Relaxed surfaces of Cd3ZnSe4 (P-43m)

Miller indices refer to the conventional cell with roughly a = 6.0 Å. A slab's termination, or an adsorbate's site, needn't be the most stable one. Unless it was free, the lattice is the bulk crystal's, which may come from another functional.

A (110) slab (9 Cd, 12 Se and 3 Zn atoms), relaxed in r2SCAN+rVV10 with the first 8 atoms held:
24
Lattice="5.9839 0 0 0 8.4625 0 0 0 25.0625" pbc="T T F"
Zn 0 0 11.421
Se 4.562 2.011 11.421
Cd 0 4.231 11.421
Se 4.562 6.451 11.421
Se 1.422 0 13.433
Cd 2.992 2.116 13.537
Cd 2.992 6.347 13.537
Se 1.422 4.231 13.641
Se 4.486 2.238 6.993
Se 4.486 6.225 6.993
Cd 5.596 0 7.668
Zn 5.59 4.231 7.72
Cd 3.069 2.113 9.203
Se 1.47 4.231 9.235
Cd 3.069 6.349 9.203
Se 1.487 0 9.46
Se 4.602 2.21 15.629
Se 4.602 6.252 15.629
Zn 0.043 4.231 15.713
Cd 0.088 0 15.753
Cd 2.601 2.155 17.264
Cd 2.601 6.308 17.264
Se 1.199 4.231 17.842
Se 1.42 0 18.013

A (100) slab (9 Cd, 12 Se and 3 Zn atoms), relaxed in r2SCAN+rVV10:
24
Lattice="5.9839 0 0 0 5.9839 0 0 0 32.3317" pbc="T T F"
Cd 2.992 0 8.512
Se 4.813 1.625 8.688
Se 1.171 4.359 8.688
Cd 2.992 2.992 10.13
Zn 0 0 10.172
Se 1.465 1.396 11.604
Se 4.519 4.588 11.604
Cd 0 2.992 13.11
Cd 2.992 0 13.238
Se 4.589 1.445 14.744
Se 1.395 4.539 14.744
Zn 0 0 16.166
Cd 2.992 2.992 16.166
Se 1.445 1.395 17.588
Se 4.539 4.589 17.588
Cd 0 2.992 19.093
Cd 2.992 0 19.222
Se 4.588 1.465 20.728
Se 1.396 4.519 20.728
Zn 0 0 22.159
Cd 2.992 2.992 22.202
Se 1.625 1.171 23.644
Se 4.359 4.813 23.644
Cd 0 2.992 23.82

A (331) slab (24 Cd, 32 Se and 8 Zn atoms), relaxed in r2SCAN+rVV10 with the first 27 atoms held:
64
Lattice="8.4625 0 0 4.2313 18.4436 0 0 0 24.4513" pbc="T T F"
Se 2.22 3.469 10.071
Se 6.243 3.469 10.071
Se 4.231 12.524 10.139
Zn 4.231 4.854 10.397
Cd 8.463 4.854 10.397
Cd 6.347 14.075 10.397
Cd 10.578 14.075 10.397
Se 8.463 18.396 11.308
Se 2.22 9.294 11.444
Se 6.243 9.294 11.444
Se 4.231 18.348 11.511
Cd 2.116 1.456 11.77
Cd 6.347 1.456 11.77
Zn 4.231 10.678 11.77
Cd 8.463 10.678 11.77
Se 4.231 5.776 12.681
Se 6.243 15.118 12.817
Se 10.682 15.118 12.817
Se 8.463 5.729 12.884
Cd 2.116 7.28 13.143
Cd 6.347 7.28 13.143
Zn 4.231 16.502 13.143
Cd 8.463 16.502 13.143
Se 4.231 11.601 14.054
Se 2.011 2.499 14.189
Se 6.451 2.499 14.189
Se 8.463 11.553 14.257
Se 8.463 0.845 7.12
Se 4.231 0.574 7.234
Se 6.485 10.106 7.206
Se 10.44 10.106 7.206
Cd 4.231 10.986 8.014
Cd 2.158 1.769 8.081
Cd 6.305 1.769 8.081
Zn 8.463 11.001 8.149
Se 8.463 6.631 8.567
Se 6.444 15.925 8.622
Se 10.481 15.925 8.622
Se 4.231 6.542 8.709
Cd 2.128 8.057 8.891
Cd 6.334 8.057 8.891
Zn 8.463 17.215 8.888
Cd 4.231 17.278 8.851
Se 8.463 12.555 10.019
Cd 4.231 3.928 14.542
Zn 8.463 3.913 14.541
Cd 6.338 13.147 14.555
Cd 10.587 13.147 14.555
Cd 2.119 0.251 15.314
Cd 6.344 0.251 15.314
Cd 4.231 9.433 15.31
Zn 8.463 9.478 15.309
Se 4.231 17.262 15.559
Se 1.994 8.239 15.78
Se 6.468 8.239 15.78
Se 8.463 17.303 15.839
Cd 2.075 5.8 16.692
Cd 6.388 5.8 16.692
Zn 8.463 15.046 16.717
Cd 4.231 14.961 16.791
Se 8.463 4.355 16.959
Se 6.488 13.806 17.146
Se 10.437 13.806 17.146
Se 4.231 4.534 17.151

A (211) slab (15 Cd, 20 Se and 5 Zn atoms), relaxed in r2SCAN+rVV10 with the first 12 atoms held:
40
Lattice="8.4625 0 0 0 10.3644 0 0 0 26.6548" pbc="T T F"
Cd 2.116 3.455 12.076
Cd 6.347 3.455 12.076
Se 2.011 6.088 12.136
Se 6.451 6.088 12.136
Se 4.231 9.543 13.177
Zn 0 6.91 13.297
Cd 4.231 6.91 13.297
Se 0 9.373 13.297
Cd 2.116 0 14.519
Cd 6.347 0 14.519
Se 2.22 2.634 14.579
Se 6.243 2.634 14.579
Se 6.601 2.895 7.05
Se 0.095 6.11 8.208
Se 4.203 6.232 8.156
Cd 6.449 0.8 8.31
Cd 4.668 3.82 8.65
Zn 8.091 3.893 8.711
Se 2.301 9.641 9.385
Cd 6.38 6.744 9.508
Cd 2.149 6.996 9.626
Se 6.289 9.398 9.998
Se 0.003 2.585 10.707
Se 4.231 2.426 10.804
Cd 0.275 10.237 10.836
Zn 4.079 10.262 10.847
Se 8.306 6.061 15.591
Zn 4.225 3.472 15.799
Se 4.325 5.96 15.771
Cd 0.02 3.412 15.858
Cd 2.07 6.972 16.436
Se 6.357 9.47 17.016
Se 2.008 9.508 17.091
Cd 6.351 6.776 17.381
Zn 8.345 0.304 17.57
Cd 4.24 0.485 17.631
Se 4.042 2.931 18.151
Se 0.201 2.478 18.302
Cd 6.427 3.747 18.845
Se 6.767 6.077 19.731
